Relaxed crystal structures

Gd(CN2)F (Cmcm), relaxed in r2SCAN:
{"group": "Cmcm", "cell": {"a": 3.573, "b": 8.976, "c": 7.52}, "sites": [["Gd", "4c", 0, 0.2703, 0.25], ["C", "4a", 0, 0, 0], ["N", "8f", 0, 0.1285, 0.5534], ["F", "4c", 0, 0.6037, 0.25]]}

Gd3NF6 (Imm2), relaxed in r2SCAN:
{"group": "Imm2", "cell": {"a": 3.992, "b": 11.644, "c": 5.7}, "sites": [["Gd", "2a", 0, 0, 0], ["Gd", "4d", 0, 0.358, 0.9538], ["N", "2b", 0, 0.5, 0.6993], ["F", "2b", 0, 0.5, 0.2405], ["F", "4d", 0, 0.1823, 0.2368], ["F", "4d", 0, 0.1759, 0.7578], ["F", "2a", 0, 0, 0.5056]]}

GdF3 (P63/mmc), relaxed in r2SCAN:
{"group": "P6_3/mmc", "cell": {"a": 3.981, "c": 7.052}, "sites": [["Gd", "2c", "1/3", "2/3", 0.25], ["F", "2b", 0, 0, 0.25], ["F", "4f", "1/3", "2/3", 0.5783]]}

GdF3 (Pmmn), relaxed in r2SCAN:
{"group": "Pmmn", "origin": 1, "cell": {"a": 4.894, "b": 3.823, "c": 5.138}, "sites": [["Gd", "2a", 0, 0, 0.7544], ["F", "2b", 0, 0.5, 0.4321], ["F", "4f", 0.2491, 0, 0.1454]]}

Gd2NF3 (P-4m2), relaxed in r2SCAN:
{"group": "P-4m2", "cell": {"a": 3.914, "c": 5.625}, "sites": [["Gd", "2g", 0, 0.5, 0.2202], ["N", "1a", 0, 0, 0], ["F", "1b", 0.5, 0.5, 0], ["F", "1c", 0.5, 0.5, 0.5], ["F", "1d", 0, 0, 0.5]]}

GdF3 (P63/m), relaxed in r2SCAN:
{"group": "P6_3/m", "cell": {"a": 5.971, "c": 3.659}, "sites": [["Gd", "2c", "1/3", "2/3", 0.25], ["F", "6h", 0.4065, 0.3209, 0.25]]}
